Relaxed structures from a DFT study of Zr(CH3) adsorbed on Si-terminated ZrSi2(021) (axes c < a < b)

They can include metastable forms and reference structures, such as a clean host or a free molecule. Learned potentials proposed many of the starting structures, and made any amorphous part.

A slab (CH3Si36Zr19), relaxed in rev-vdW-DF2 with the first 30 atoms held:
59
Lattice="9.9472 0 0 -3.7619 9.2084 0 0 0 25" pbc="T T F"
Si 2.498 0.55 6
Si 4.559 3.619 6
Si 6.621 6.689 6
Si 7.399 1.712 6.352
Si -0.487 4.781 6.352
Si 1.575 7.851 6.352
Zr 9.669 0.187 7.045
Zr 1.783 3.256 7.045
Zr 3.845 6.326 7.045
Zr 4.782 1.242 7.301
Zr 6.844 4.311 7.301
Zr -1.041 7.381 7.301
Si -0.833 2.787 7.994
Si 1.229 5.856 7.994
Si 3.291 8.926 7.994
Si 2.007 0.879 8.345
Si 4.068 3.949 8.345
Si 6.13 7.018 8.345
Si 5.917 2.707 9.291
Si -1.969 5.777 9.291
Si 0.093 8.846 9.291
Si 8.756 0.8 9.642
Si 0.871 3.869 9.642
Si 2.932 6.939 9.642
Zr 3.141 2.345 10.335
Zr 5.202 5.414 10.335
Zr -2.683 8.484 10.335
Zr 6.14 0.33 10.591
Zr 8.202 3.4 10.591
Zr 0.316 6.469 10.591
Si 0.523 1.882 11.263
Si 2.579 4.943 11.263
Si 4.632 8.024 11.281
Si 5.389 3.066 11.675
Si -2.478 6.119 11.675
Si -0.439 9.199 11.675
Si 7.185 1.821 12.593
Si -0.636 4.882 12.588
Si 1.393 8.008 12.593
Si 2.229 2.957 12.948
Si 4.357 6.025 13
Si -3.568 9.035 13
Zr 4.516 1.421 13.679
Zr 6.656 4.462 13.673
Zr -1.252 7.498 13.673
Zr -0.467 2.433 13.772
Zr 1.695 5.652 13.772
Zr 3.733 8.629 13.855
Si 1.83 0.894 14.557
Si 3.987 4.107 14.557
Si 5.955 7.136 14.563
Si 7.005 1.954 14.94
Si 1.202 8.123 14.94
Si -0.737 4.949 14.964
Zr 1.788 3.253 15.777
C 1.255 3.612 17.905
H 0.277 3.189 18.195
H 1.268 4.678 18.192
H 2.036 3.094 18.501

A slab (CH3Si36Zr19), relaxed in rev-vdW-DF2 with the first 30 atoms held:
59
Lattice="9.9472 0 0 -3.7619 9.2084 0 0 0 25" pbc="T T F"
Si 2.498 0.55 6
Si 4.559 3.619 6
Si 6.621 6.689 6
Si 7.399 1.712 6.352
Si -0.487 4.781 6.352
Si 1.575 7.851 6.352
Zr 9.669 0.187 7.045
Zr 1.783 3.256 7.045
Zr 3.845 6.326 7.045
Zr 4.782 1.242 7.301
Zr 6.844 4.311 7.301
Zr -1.041 7.381 7.301
Si -0.833 2.787 7.994
Si 1.229 5.856 7.994
Si 3.291 8.926 7.994
Si 2.007 0.879 8.345
Si 4.068 3.949 8.345
Si 6.13 7.018 8.345
Si 5.917 2.707 9.291
Si -1.969 5.777 9.291
Si 0.093 8.846 9.291
Si 8.756 0.8 9.642
Si 0.871 3.869 9.642
Si 2.932 6.939 9.642
Zr 3.141 2.345 10.335
Zr 5.202 5.414 10.335
Zr -2.683 8.484 10.335
Zr 6.14 0.33 10.591
Zr 8.202 3.4 10.591
Zr 0.316 6.469 10.591
Si 0.523 1.882 11.263
Si 2.579 4.943 11.263
Si 4.632 8.024 11.281
Si 5.389 3.066 11.675
Si -2.477 6.118 11.675
Si -0.439 9.198 11.675
Si 7.185 1.821 12.593
Si -0.636 4.881 12.588
Si 1.394 8.008 12.593
Si 2.229 2.957 12.947
Si 4.357 6.025 13
Si -3.568 9.035 13
Zr 4.516 1.421 13.679
Zr 6.656 4.462 13.673
Zr -1.252 7.498 13.673
Zr -0.467 2.432 13.772
Zr 1.695 5.651 13.772
Zr 3.733 8.629 13.855
Si 1.83 0.893 14.556
Si 3.988 4.107 14.556
Si 5.955 7.136 14.563
Si 7.005 1.954 14.94
Si 1.202 8.123 14.94
Si -0.736 4.949 14.965
Zr 1.791 3.25 15.778
C 1.279 3.588 17.914
H 0.303 3.162 18.206
H 1.295 4.65 18.213
H 2.063 3.063 18.499

A slab (CH3Si36Zr19), relaxed in rev-vdW-DF2 with the first 30 atoms held:
59
Lattice="9.9472 0 0 -3.7619 9.2084 0 0 0 25" pbc="T T F"
Si 2.498 0.55 6
Si 4.559 3.619 6
Si 6.621 6.689 6
Si 7.399 1.712 6.352
Si -0.487 4.781 6.352
Si 1.575 7.851 6.352
Zr 9.669 0.187 7.045
Zr 1.783 3.256 7.045
Zr 3.845 6.326 7.045
Zr 4.782 1.242 7.301
Zr 6.844 4.311 7.301
Zr -1.041 7.381 7.301
Si -0.833 2.787 7.994
Si 1.229 5.856 7.994
Si 3.291 8.926 7.994
Si 2.007 0.879 8.345
Si 4.068 3.949 8.345
Si 6.13 7.018 8.345
Si 5.917 2.707 9.291
Si -1.969 5.777 9.291
Si 0.093 8.846 9.291
Si 8.756 0.8 9.642
Si 0.871 3.869 9.642
Si 2.932 6.939 9.642
Zr 3.141 2.345 10.335
Zr 5.202 5.414 10.335
Zr -2.683 8.484 10.335
Zr 6.14 0.33 10.591
Zr 8.202 3.4 10.591
Zr 0.316 6.469 10.591
Si 0.52 1.885 11.254
Si 2.57 4.949 11.278
Si 4.654 8.013 11.262
Si 5.415 3.032 11.672
Si -2.486 6.12 11.66
Si -0.428 9.205 11.67
Si 7.253 1.803 12.61
Si -0.665 4.948 12.6
Si 1.365 7.954 12.589
Si -3.592 9.166 12.883
Si 2.295 2.959 13.003
Si 4.274 5.93 12.992
Zr 6.63 4.418 13.646
Zr 4.583 1.386 13.676
Zr -1.312 7.583 13.669
Zr 3.67 8.558 13.735
Zr -0.363 2.585 13.757
Zr 1.661 5.557 13.851
Si 5.972 6.963 14.526
Si 1.924 1.056 14.598
Si 3.888 4.056 14.575
Si -0.885 5.06 14.947
Si 1.182 8.1 14.931
Si 7.202 1.84 15.027
Zr 9.612 0.134 15.583
C 5.922 7.207 16.6
H 6.007 6.147 16.873
H 4.968 7.559 17.06
H -3.136 7.698 17.076

A slab (CH3Si36Zr19), relaxed in rev-vdW-DF2 with the first 30 atoms held:
59
Lattice="9.9472 0 0 -3.7619 9.2084 0 0 0 25" pbc="T T F"
Si 2.498 0.55 6
Si 4.559 3.619 6
Si 6.621 6.689 6
Si 7.399 1.712 6.352
Si -0.487 4.781 6.352
Si 1.575 7.851 6.352
Zr 9.669 0.187 7.045
Zr 1.783 3.256 7.045
Zr 3.845 6.326 7.045
Zr 4.782 1.242 7.301
Zr 6.844 4.311 7.301
Zr -1.041 7.381 7.301
Si -0.833 2.787 7.994
Si 1.229 5.856 7.994
Si 3.291 8.926 7.994
Si 2.007 0.879 8.345
Si 4.068 3.949 8.345
Si 6.13 7.018 8.345
Si 5.917 2.707 9.291
Si -1.969 5.777 9.291
Si 0.093 8.846 9.291
Si 8.756 0.8 9.642
Si 0.871 3.869 9.642
Si 2.932 6.939 9.642
Zr 3.141 2.345 10.335
Zr 5.202 5.414 10.335
Zr -2.683 8.484 10.335
Zr 6.14 0.33 10.591
Zr 8.202 3.4 10.591
Zr 0.316 6.469 10.591
Si 0.518 1.879 11.276
Si 2.571 4.955 11.282
Si 4.638 8.025 11.307
Si 5.42 3.032 11.655
Si -2.488 6.126 11.657
Si -0.411 9.198 11.666
Si 7.268 1.781 12.57
Si -0.664 4.923 12.591
Si 1.407 7.959 12.606
Si -3.597 9.097 12.928
Si 2.296 2.958 12.996
Si 4.296 5.969 12.982
Zr 6.624 4.43 13.61
Zr -1.297 7.561 13.649
Zr 4.611 1.391 13.659
Zr -0.382 2.542 13.791
Zr 1.658 5.55 13.858
Zr 3.685 8.582 13.925
Si 6.038 6.939 14.493
Si 1.967 1.078 14.582
Si 3.9 4.079 14.556
Si 7.085 1.986 14.921
Si -0.876 5.05 14.932
Si 1.114 8.082 14.936
Zr 9.757 0.006 15.659
C 4.08 8.659 16.677
H 3.038 8.362 16.831
H 4.704 7.855 17.147
H 7.978 0.405 17.251

A slab (CH3Si36Zr19), relaxed in rev-vdW-DF2 with the first 30 atoms held:
59
Lattice="9.9472 0 0 -3.7619 9.2084 0 0 0 25" pbc="T T F"
Si 2.498 0.55 6
Si 4.559 3.619 6
Si 6.621 6.689 6
Si 7.399 1.712 6.352
Si -0.487 4.781 6.352
Si 1.575 7.851 6.352
Zr 9.669 0.187 7.045
Zr 1.783 3.256 7.045
Zr 3.845 6.326 7.045
Zr 4.782 1.242 7.301
Zr 6.844 4.311 7.301
Zr -1.041 7.381 7.301
Si -0.833 2.787 7.994
Si 1.229 5.856 7.994
Si 3.291 8.926 7.994
Si 2.007 0.879 8.345
Si 4.068 3.949 8.345
Si 6.13 7.018 8.345
Si 5.917 2.707 9.291
Si -1.969 5.777 9.291
Si 0.093 8.846 9.291
Si 8.756 0.8 9.642
Si 0.871 3.869 9.642
Si 2.932 6.939 9.642
Zr 3.141 2.345 10.335
Zr 5.202 5.414 10.335
Zr -2.683 8.484 10.335
Zr 6.14 0.33 10.591
Zr 8.202 3.4 10.591
Zr 0.316 6.469 10.591
Si 0.519 1.876 11.273
Si 2.571 4.954 11.283
Si 4.637 8.023 11.304
Si 5.419 3.032 11.657
Si -2.489 6.128 11.66
Si -0.413 9.2 11.668
Si 7.264 1.785 12.576
Si -0.664 4.927 12.591
Si 1.401 7.959 12.608
Si -3.6 9.099 12.916
Si 2.299 2.954 13.002
Si 4.301 5.967 12.987
Zr 6.629 4.429 13.613
Zr 4.613 1.389 13.662
Zr -1.299 7.565 13.654
Zr -0.377 2.55 13.786
Zr 1.657 5.548 13.858
Zr 3.676 8.571 13.916
Si 6.042 6.937 14.505
Si 1.96 1.069 14.594
Si 3.9 4.075 14.558
Si 7.102 1.976 14.934
Si -0.875 5.054 14.931
Si 1.119 8.084 14.941
Zr 9.706 0.028 15.623
C 3.963 8.493 16.646
H 3.867 7.421 16.869
H 3.011 8.983 16.888
H 4.659 8.898 17.447
